Relaxed surfaces of Zn3Ni2Si (Fd-3m)

Miller indices refer to the conventional cell with roughly a = 10.7 Å. A slab's termination, or an adsorbate's site, needn't be the most stable one. Unless it was free, the lattice is the bulk crystal's, which may come from another functional.

A (100) slab (16 Ni, 8 Si and 24 Zn atoms), relaxed in RPBE with the first 19 atoms held:
48
Lattice="7.6631 0 0 0 7.6631 0 0 0 24.1366" pbc="T T F"
Zn 5.747 3.832 10.38
Ni 5.747 1.32 10.633
Ni 5.747 6.343 10.633
Si 0 0 11.054
Si 3.832 0 11.054
Ni 1.916 1.32 11.475
Ni 1.916 6.343 11.475
Zn 1.916 3.832 11.728
Zn 4.313 2.397 12.409
Zn 7.182 2.397 12.409
Zn 4.313 5.266 12.409
Zn 7.182 5.266 12.409
Zn 5.747 0 13.089
Ni 0.595 0 13.342
Ni 3.236 0 13.342
Si 1.916 1.916 13.763
Si 1.916 5.747 13.763
Ni 0.595 3.832 14.184
Ni 3.236 3.832 14.184
Zn 0.57 1.583 7.187
Zn 3.261 1.583 7.187
Zn 0.57 6.08 7.187
Zn 3.261 6.08 7.187
Zn 1.916 3.832 7.364
Ni 4.446 3.832 7.938
Ni 7.049 3.832 7.938
Si 5.747 1.925 8.239
Si 5.747 5.738 8.239
Ni 4.461 0 8.738
Ni 7.034 0 8.738
Zn 1.916 0 9.092
Zn 0.44 2.441 9.779
Zn 3.391 2.441 9.779
Zn 0.44 5.222 9.779
Zn 3.391 5.222 9.779
Zn 5.747 3.832 14.387
Zn 4.138 1.446 15.221
Zn 7.357 1.446 15.221
Zn 4.138 6.217 15.221
Zn 7.357 6.217 15.221
Ni 1.916 2.551 16.046
Ni 1.916 5.112 16.046
Zn 1.916 0 16.097
Si 0.005 3.832 16.543
Si 3.826 3.832 16.543
Ni 5.747 2.566 16.714
Ni 5.747 5.097 16.714
Zn 5.747 0 16.767

A (100) slab (16 Ni, 8 Si and 24 Zn atoms), relaxed in RPBE with the first 24 atoms held:
48
Lattice="7.6631 0 0 0 7.6631 0 0 0 24.1366" pbc="T T F"
Zn 0.57 1.583 5.937
Zn 3.261 1.583 5.937
Zn 0.57 6.08 5.937
Zn 3.261 6.08 5.937
Zn 1.916 3.832 6.114
Ni 4.446 3.832 6.688
Ni 7.049 3.832 6.688
Si 5.747 1.925 6.989
Si 5.747 5.738 6.989
Ni 4.461 0 7.488
Ni 7.034 0 7.488
Zn 1.916 0 7.842
Zn 0.44 2.441 8.529
Zn 3.391 2.441 8.529
Zn 0.44 5.222 8.529
Zn 3.391 5.222 8.529
Zn 5.747 3.832 9.13
Ni 5.747 1.32 9.383
Ni 5.747 6.343 9.383
Si 0 0 9.804
Si 3.832 0 9.804
Ni 1.916 1.32 10.225
Ni 1.916 6.343 10.225
Zn 1.916 3.832 10.478
Zn 4.322 2.377 11.184
Zn 7.173 2.377 11.184
Zn 4.322 5.286 11.184
Zn 7.173 5.286 11.184
Zn 5.747 0 11.98
Ni 0.583 0 12.07
Ni 3.249 0 12.07
Si 1.916 1.883 12.568
Si 1.916 5.781 12.568
Ni 0.604 3.832 12.901
Ni 3.228 3.832 12.901
Zn 5.747 3.832 13.135
Zn 4.124 1.44 13.991
Zn 7.371 1.44 13.991
Zn 4.124 6.224 13.991
Zn 7.371 6.224 13.991
Ni 1.916 2.554 14.814
Ni 1.916 5.109 14.814
Zn 1.916 0 14.952
Si 0.001 3.832 15.276
Si 3.831 3.832 15.276
Zn 5.747 0 15.517
Ni 5.747 2.565 15.463
Ni 5.747 5.098 15.463

A (100) slab with H added as an adsorbate (1 H, 16 Ni, 8 Si and 24 Zn atoms), relaxed in RPBE with the first 24 atoms held:
49
Lattice="7.6631 0 0 0 7.6631 0 0 0 24.1366" pbc="T T F"
Zn 0.57 1.583 5.937
Zn 3.261 1.583 5.937
Zn 0.57 6.08 5.937
Zn 3.261 6.08 5.937
Zn 1.916 3.832 6.114
Ni 4.446 3.832 6.688
Ni 7.049 3.832 6.688
Si 5.747 1.925 6.989
Si 5.747 5.738 6.989
Ni 4.461 0 7.488
Ni 7.034 0 7.488
Zn 1.916 0 7.842
Zn 0.44 2.441 8.529
Zn 3.391 2.441 8.529
Zn 0.44 5.222 8.529
Zn 3.391 5.222 8.529
Zn 5.747 3.832 9.13
Ni 5.747 1.32 9.383
Ni 5.747 6.343 9.383
Si 0 0 9.804
Si 3.832 0 9.804
Ni 1.916 1.32 10.225
Ni 1.916 6.343 10.225
Zn 1.916 3.832 10.478
Zn 4.32 2.383 11.163
Zn 7.175 2.383 11.163
Zn 4.315 5.291 11.19
Zn 7.18 5.291 11.19
Zn 5.747 7.634 11.921
Ni 0.595 7.662 12.096
Ni 3.237 7.662 12.096
Si 1.916 1.899 12.534
Si 1.916 5.749 12.545
Ni 0.6 3.81 12.908
Ni 3.231 3.81 12.908
Zn 5.747 3.899 13.127
Zn 4.223 1.499 13.87
Zn 7.271 1.499 13.87
Zn 4.14 6.215 13.988
Zn 7.354 6.215 13.988
Zn 1.916 7.608 14.737
Ni 1.916 2.52 14.846
Ni 1.916 5.082 14.793
Si 0 3.838 15.281
Si 3.832 3.838 15.281
Ni 5.747 2.585 15.447
Zn 5.747 0.029 15.507
Ni 5.747 5.119 15.489
H 1.916 1.299 15.855

A (100) slab with H added as an adsorbate (1 H, 16 Ni, 8 Si and 24 Zn atoms), relaxed in RPBE with the first 24 atoms held:
49
Lattice="7.6631 0 0 0 7.6631 0 0 0 24.1366" pbc="T T F"
Zn 0.57 1.583 5.937
Zn 3.261 1.583 5.937
Zn 0.57 6.08 5.937
Zn 3.261 6.08 5.937
Zn 1.916 3.832 6.114
Ni 4.446 3.832 6.688
Ni 7.049 3.832 6.688
Si 5.747 1.925 6.989
Si 5.747 5.738 6.989
Ni 4.461 0 7.488
Ni 7.034 0 7.488
Zn 1.916 0 7.842
Zn 0.44 2.441 8.529
Zn 3.391 2.441 8.529
Zn 0.44 5.222 8.529
Zn 3.391 5.222 8.529
Zn 5.747 3.832 9.13
Ni 5.747 1.32 9.383
Ni 5.747 6.343 9.383
Si 0 0 9.804
Si 3.832 0 9.804
Ni 1.916 1.32 10.225
Ni 1.916 6.343 10.225
Zn 1.916 3.832 10.478
Zn 4.332 2.362 11.187
Zn 7.162 2.363 11.186
Zn 4.332 5.301 11.187
Zn 7.162 5.301 11.186
Zn 5.747 0 12.003
Ni 0.577 0 12.085
Ni 3.254 0 12.084
Si 1.916 1.883 12.555
Si 1.916 5.78 12.555
Ni 0.605 3.832 12.861
Ni 3.224 3.832 12.862
Zn 5.746 3.832 13.115
Zn 4.155 1.442 14.008
Zn 7.334 1.447 14.001
Zn 4.155 6.221 14.008
Zn 7.334 6.216 14.001
Ni 1.913 2.54 14.795
Ni 1.913 5.123 14.795
Zn 1.907 0 14.865
Si 0.027 3.832 15.171
Si 3.8 3.832 15.17
Zn 5.756 0 15.612
Ni 5.746 2.606 15.559
Ni 5.746 5.057 15.559
H 5.775 3.832 16.667

A (100) slab with H added as an adsorbate (1 H, 16 Ni, 8 Si and 24 Zn atoms), relaxed in RPBE with the first 24 atoms held:
49
Lattice="7.6631 0 0 0 7.6631 0 0 0 24.1366" pbc="T T F"
Zn 0.57 1.583 5.937
Zn 3.261 1.583 5.937
Zn 0.57 6.08 5.937
Zn 3.261 6.08 5.937
Zn 1.916 3.832 6.114
Ni 4.446 3.832 6.688
Ni 7.049 3.832 6.688
Si 5.747 1.925 6.989
Si 5.747 5.738 6.989
Ni 4.461 0 7.488
Ni 7.034 0 7.488
Zn 1.916 0 7.842
Zn 0.44 2.441 8.529
Zn 3.391 2.441 8.529
Zn 0.44 5.222 8.529
Zn 3.391 5.222 8.529
Zn 5.747 3.832 9.13
Ni 5.747 1.32 9.383
Ni 5.747 6.343 9.383
Si 0 0 9.804
Si 3.832 0 9.804
Ni 1.916 1.32 10.225
Ni 1.916 6.343 10.225
Zn 1.916 3.832 10.478
Zn 4.329 2.385 11.178
Zn 7.167 2.378 11.185
Zn 4.33 5.289 11.203
Zn 7.169 5.301 11.186
Zn 5.752 0.011 11.973
Ni 0.587 0.003 12.075
Ni 3.247 0.002 12.063
Si 1.909 1.895 12.547
Si 1.935 5.776 12.572
Ni 3.26 3.823 12.936
Ni 0.621 3.853 12.857
Zn 5.763 3.842 13.143
Zn 4.153 1.458 13.925
Zn 7.343 1.461 13.988
Zn 4.135 6.23 13.982
Zn 7.377 6.234 13.991
Ni 1.899 2.557 14.77
Ni 1.928 5.105 14.831
Zn 1.917 0.014 14.894
Si 7.653 3.83 15.209
Si 3.809 3.799 15.346
Ni 5.742 5.113 15.449
Zn 5.729 0.012 15.548
Ni 5.712 2.569 15.513
H 4.539 2.749 16.577

A (100) slab with S added as an adsorbate (16 Ni, 1 S, 8 Si and 24 Zn atoms), relaxed in RPBE with the first 24 atoms held:
49
Lattice="7.6631 0 0 0 7.6631 0 0 0 24.1366" pbc="T T F"
Zn 5.747 0 6.12
Ni 5.747 2.566 6.173
Ni 5.747 5.097 6.173
Si 0.005 3.832 6.344
Si 3.826 3.832 6.344
Zn 1.916 0 6.79
Ni 1.916 2.551 6.84
Ni 1.916 5.112 6.84
Zn 4.138 1.446 7.666
Zn 7.357 1.446 7.666
Zn 4.138 6.217 7.666
Zn 7.357 6.217 7.666
Zn 5.747 3.832 8.5
Ni 0.595 3.832 8.702
Ni 3.236 3.832 8.702
Si 1.916 1.916 9.123
Si 1.916 5.747 9.123
Ni 0.595 0 9.544
Ni 3.236 0 9.544
Zn 5.747 0 9.797
Zn 4.313 2.397 10.478
Zn 7.182 2.397 10.478
Zn 4.313 5.266 10.478
Zn 7.182 5.266 10.478
Zn 1.916 3.836 11.117
Ni 1.917 1.3 11.404
Ni 1.917 6.345 11.416
Si 3.843 7.649 11.852
Si 7.654 7.649 11.852
Ni 5.749 1.331 12.302
Ni 5.749 6.326 12.276
Zn 5.749 3.836 12.498
Zn 0.448 2.452 13.072
Zn 3.388 2.452 13.072
Zn 0.502 5.233 13.19
Zn 3.335 5.233 13.19
Zn 1.919 7.648 13.799
Ni 4.463 7.638 14.163
Ni 7.038 7.638 14.163
Si 5.751 5.693 14.612
Si 5.75 1.881 14.68
Ni 4.463 3.787 14.903
Ni 7.038 3.786 14.904
Zn 1.92 3.774 15.57
Zn 0.573 1.562 15.659
Zn 3.265 1.561 15.658
Zn 0.351 6.205 15.858
Zn 3.488 6.203 15.858
S 1.919 5.461 17.349

A (100) slab with S added as an adsorbate (16 Ni, 1 S, 8 Si and 24 Zn atoms), relaxed in RPBE with the first 24 atoms held:
49
Lattice="7.6631 0 0 0 7.6631 0 0 0 24.1366" pbc="T T F"
Zn 0.57 1.583 5.937
Zn 3.261 1.583 5.937
Zn 0.57 6.08 5.937
Zn 3.261 6.08 5.937
Zn 1.916 3.832 6.114
Ni 4.446 3.832 6.688
Ni 7.049 3.832 6.688
Si 5.747 1.925 6.989
Si 5.747 5.738 6.989
Ni 4.461 0 7.488
Ni 7.034 0 7.488
Zn 1.916 0 7.842
Zn 0.44 2.441 8.529
Zn 3.391 2.441 8.529
Zn 0.44 5.222 8.529
Zn 3.391 5.222 8.529
Zn 5.747 3.832 9.13
Ni 5.747 1.32 9.383
Ni 5.747 6.343 9.383
Si 0 0 9.804
Si 3.832 0 9.804
Ni 1.916 1.32 10.225
Ni 1.916 6.343 10.225
Zn 1.916 3.832 10.478
Zn 4.326 2.38 11.204
Zn 7.159 2.368 11.174
Zn 4.326 5.284 11.204
Zn 7.159 5.295 11.174
Zn 5.746 0 11.982
Ni 0.575 0 12.08
Ni 3.252 0 12.065
Si 1.922 1.888 12.545
Si 1.922 5.775 12.545
Ni 0.616 3.832 12.82
Ni 3.261 3.832 12.967
Zn 5.755 3.832 13.184
Zn 7.329 1.445 13.975
Zn 4.161 1.452 14.007
Zn 4.161 6.212 14.007
Zn 7.329 6.218 13.975
Ni 1.895 2.541 14.765
Ni 1.895 5.122 14.765
Zn 1.93 0 14.888
Si 0.022 3.832 15.137
Si 3.703 3.832 15.403
Zn 5.75 0 15.6
Ni 5.791 2.548 15.572
Ni 5.791 5.116 15.572
S 4.908 3.832 17.21

A (100) slab with S added as an adsorbate (16 Ni, 1 S, 8 Si and 24 Zn atoms), relaxed in RPBE with the first 24 atoms held:
49
Lattice="7.6631 0 0 0 7.6631 0 0 0 24.1366" pbc="T T F"
Zn 5.747 0 6.12
Ni 5.747 2.566 6.173
Ni 5.747 5.097 6.173
Si 0.005 3.832 6.344
Si 3.826 3.832 6.344
Zn 1.916 0 6.79
Ni 1.916 2.551 6.84
Ni 1.916 5.112 6.84
Zn 4.138 1.446 7.666
Zn 7.357 1.446 7.666
Zn 4.138 6.217 7.666
Zn 7.357 6.217 7.666
Zn 5.747 3.832 8.5
Ni 0.595 3.832 8.702
Ni 3.236 3.832 8.702
Si 1.916 1.916 9.123
Si 1.916 5.747 9.123
Ni 0.595 0 9.544
Ni 3.236 0 9.544
Zn 5.747 0 9.797
Zn 4.313 2.397 10.478
Zn 7.182 2.397 10.478
Zn 4.313 5.266 10.478
Zn 7.182 5.266 10.478
Zn 1.916 3.832 11.145
Ni 1.916 1.311 11.386
Ni 1.916 6.352 11.388
Si 3.854 7.662 11.841
Si 7.64 7.662 11.841
Ni 5.747 1.355 12.285
Ni 5.748 6.306 12.288
Zn 5.747 3.831 12.596
Zn 0.461 2.417 13.15
Zn 3.37 2.416 13.152
Zn 0.467 5.249 13.158
Zn 3.364 5.249 13.159
Zn 1.916 0.002 13.727
Ni 4.473 0.001 14.128
Ni 7.022 0.001 14.129
Si 5.746 1.917 14.689
Si 5.746 5.748 14.692
Ni 4.433 3.834 15.013
Ni 7.061 3.834 15.012
Zn 1.916 3.825 15.322
Zn 0.525 1.516 15.773
Zn 3.307 1.516 15.777
Zn 0.513 6.142 15.788
Zn 3.32 6.141 15.792
S 1.922 7.63 17.228
